Relaxed surfaces of Hf3Au4Sn4 (I-42m)

Miller indices refer to the conventional cell with roughly a = 6.4 Å, c = 12.7 Å. A slab's termination, or an adsorbate's site, needn't be the most stable one. Unless it was free, the lattice is the bulk crystal's, which may come from another functional.

A (213) slab (20 Au, 15 Hf and 20 Sn atoms), relaxed in r2SCAN with the first 22 atoms held:
55
Lattice="7.8429 0 0 2.6295 14.118 0 0 0 27.5053" pbc="T T F"
Au 2.586 13.359 11.484
Hf 3.921 10.956 11.668
Sn 2.78 3.865 11.787
Au 3.876 1.359 11.913
Sn 6.528 6.088 12.264
Hf 7.843 13.147 12.264
Au 7.932 3.672 12.495
Sn 2.434 8.311 12.741
Hf 1.292 1.22 12.859
Au 3.876 5.962 13.164
Sn 6.528 10.47 13.455
Au 7.8 8.006 13.866
Hf 1.292 5.602 14.05
Sn 2.78 12.629 14.169
Au 3.876 10.124 14.295
Sn 3.899 0.735 14.646
Hf 5.213 7.794 14.646
Au 7.932 12.437 14.877
Sn 7.647 2.958 15.123
Hf 9.135 9.985 15.241
Au 1.246 0.608 15.546
Sn 3.899 5.117 15.837
Sn 1.321 2.185 7.852
Sn 5.056 4.721 7.956
Au 6.501 2.392 8.416
Au 2.53 4.494 9.123
Sn 9.071 7 9.087
Hf 3.845 2.077 9.293
Au 6.444 6.604 9.453
Sn 5.494 9.106 9.641
Hf 7.758 4.26 9.814
Au 2.775 8.98 10.122
Sn 9.101 11.212 10.187
Sn 5.075 13.698 10.233
Hf 3.907 6.499 10.414
Au 6.477 11.335 10.758
Sn 6.502 1.662 11.128
Au 5.169 2.629 16.255
Hf 6.469 0.237 16.453
Sn 8.072 7.264 16.604
Au 1.264 4.709 16.711
Hf 2.598 2.413 17.028
Sn 3.935 9.507 17.057
Au 5.37 7.044 17.305
Sn 7.619 11.75 17.469
Hf 6.525 4.599 17.559
Au 9.136 9.427 18
Sn 3.911 13.919 18.201
Hf 6.538 9.117 18.598
Au 5.212 11.419 18.852
Sn 5.671 2.201 19.089
Au 9.192 13.589 19.143
Hf 2.625 11.275 19.332
Hf 6.56 13.72 19.391
Au 2.882 2.084 19.649

A (111) slab (20 Au, 15 Hf and 20 Sn atoms), relaxed in r2SCAN with the first 18 atoms held:
55
Lattice="9.0826 0 0 -4.5413 13.5712 0 0 0 25.6987" pbc="T T F"
Au 2.157 4.48 11.23
Au 6.926 4.48 11.23
Hf 0 6.026 11.779
Sn -2.271 12.811 11.779
Sn 2.271 12.811 11.779
Au 4.541 0.824 12.221
Au 0 0.748 12.436
Hf 2.271 2.253 12.849
Hf 6.812 2.253 12.849
Sn 4.541 8.839 12.778
Sn 0 9.239 12.92
Au -2.385 10.505 13.37
Au 2.385 10.505 13.37
Sn 2.271 5.266 13.919
Sn 6.812 5.266 13.919
Hf 4.541 12.052 13.919
Au 0 6.85 14.361
Au 4.541 6.774 14.576
Sn 2.157 0.998 7.89
Sn 6.925 0.998 7.89
Au 0 2.667 7.92
Au 4.541 2.486 8.228
Hf 2.28 3.955 8.596
Hf 6.803 3.955 8.596
Sn 0 10.568 8.711
Sn 4.541 10.923 8.903
Au -2.175 12.103 9.082
Au 2.175 12.103 9.082
Sn 2.35 6.78 9.516
Sn 6.732 6.78 9.516
Hf 4.541 0.09 9.559
Au 4.541 8.388 10.035
Au 0 8.229 10.184
Sn 0 2.827 10.635
Hf -2.273 9.745 10.643
Hf 2.273 9.745 10.643
Sn 4.541 3.269 10.84
Sn 4.541 1.226 14.875
Hf -2.328 8.232 14.958
Hf 2.328 8.232 14.958
Sn 0 1.755 15.087
Au 2.424 3.014 15.551
Au 6.659 3.014 15.551
Hf 0 9.885 16.014
Hf 4.541 4.559 16.083
Sn -2.484 11.256 16.188
Sn 2.484 11.256 16.188
Au 0 12.625 16.64
Au 4.541 12.985 16.586
Hf 2.375 0.66 16.855
Hf 6.707 0.66 16.855
Sn 0 6.949 17.296
Sn 4.541 7.113 17.504
Au -2.248 8.64 17.522
Au 2.248 8.64 17.522
